Relaxed structures: P63/mcm Hf5Ge3(10-10) on Fm-3m CoSi2(111)

3 cells of Hf5Ge3(10-10) on 11 of CoSi2(111), with [1-213] along [2-31]; the film is strained by +3.6% and −1.1% in the plane and −1.1% along its normal. The learned potential PET-MAD placed the film on the substrate, for up to three pairs of terminations. DFT then relaxed up to 6 Å on each side of the interface, with the rest of the substrate held and the rest of the film rigid, and the same atoms of each slab alone.

The strained slab of P63/mcm Hf5Ge3(10-10) alone (36 Ge and 60 Hf atoms), relaxed in r2SCAN+rVV10:
96
Lattice="-1.8766 9.7513 0 -13.1365 -3.2504 0 0 0 25.6" pbc="T T F"
Ge -6.859 -0.241 6.924
Ge -3.613 0.449 6.919
Ge -11.863 1.925 6.924
Ge -8.618 2.614 6.919
Ge -13.622 4.782 6.919
Ge -3.731 7.342 6.924
Hf -9.701 0.009 7.028
Hf -0.772 0.196 7.028
Hf -5.775 2.365 7.028
Hf -10.78 4.531 7.028
Hf -1.568 5.426 7.028
Hf -6.572 7.596 7.028
Hf -12.677 -0.045 8.602
Hf -2.799 2.417 8.603
Hf -7.804 4.583 8.603
Hf -4.545 5.372 8.602
Hf -12.808 6.751 8.603
Hf -9.55 7.539 8.602
Hf -5.236 0.103 9.216
Hf -7.739 1.186 9.226
Hf -10.241 2.269 9.216
Hf -12.743 3.353 9.226
Hf -2.109 7.687 9.216
Hf -4.611 8.771 9.226
Ge -9.95 -0.587 9.6
Ge -0.522 0.793 9.599
Ge -5.527 2.96 9.6
Ge -1.818 4.83 9.6
Ge -10.531 5.127 9.599
Ge -6.823 6.997 9.599
Ge -7.094 -0.839 11.093
Ge -3.379 1.045 11.093
Ge -12.098 1.328 11.093
Ge -8.383 3.211 11.093
Ge -13.388 5.379 11.093
Ge -3.966 6.746 11.093
Hf -11.804 -1.522 11.464
Hf -1.17 2.812 11.454
Hf -3.672 3.895 11.464
Hf -6.175 4.979 11.454
Hf -8.677 6.062 11.464
Hf -11.179 7.145 11.454
Hf -9.365 0.783 12.058
Hf -6.113 1.589 12.057
Hf -11.117 3.756 12.057
Hf -1.233 6.2 12.058
Hf -6.237 8.367 12.058
Hf -2.985 9.174 12.057
Hf -7.273 -1.333 13.747
Ge -10.184 -1.216 13.747
Hf -12.277 0.834 13.747
Ge -0.289 1.422 13.747
Hf -3.197 1.541 13.747
Ge -5.293 3.589 13.747
Hf -8.202 3.708 13.747
Ge -2.052 4.202 13.747
Ge -10.297 5.756 13.747
Hf -13.206 5.875 13.747
Hf -4.145 6.252 13.747
Ge -7.056 6.369 13.747
Hf -9.378 0.748 15.473
Hf -6.1 1.623 15.472
Hf -11.105 3.79 15.472
Hf -1.246 6.165 15.473
Hf -6.25 8.332 15.473
Hf -2.973 9.207 15.472
Hf -11.804 -1.521 16.089
Hf -1.17 2.811 16.096
Hf -3.672 3.896 16.089
Hf -6.175 4.978 16.096
Hf -8.676 6.063 16.089
Hf -11.179 7.145 16.096
Ge -7.076 -0.8 16.323
Ge -3.399 1.006 16.322
Ge -12.08 1.367 16.323
Ge -8.404 3.173 16.322
Ge -13.408 5.34 16.322
Ge -3.948 6.784 16.323
Ge -9.958 -0.603 18.188
Ge -0.508 0.805 18.179
Hf -7.736 1.184 18.243
Ge -5.513 2.972 18.179
Hf -12.74 3.351 18.243
Ge -1.826 4.814 18.188
Ge -10.517 5.139 18.179
Ge -6.83 6.981 18.188
Hf -4.608 8.768 18.243
Hf -5.236 0.099 18.262
Hf -10.24 2.266 18.262
Hf -2.108 7.683 18.262
Hf -12.618 0.114 18.674
Hf -2.855 2.257 18.677
Hf -7.86 4.424 18.677
Hf -4.486 5.532 18.674
Hf -12.864 6.591 18.677
Hf -9.49 7.699 18.674
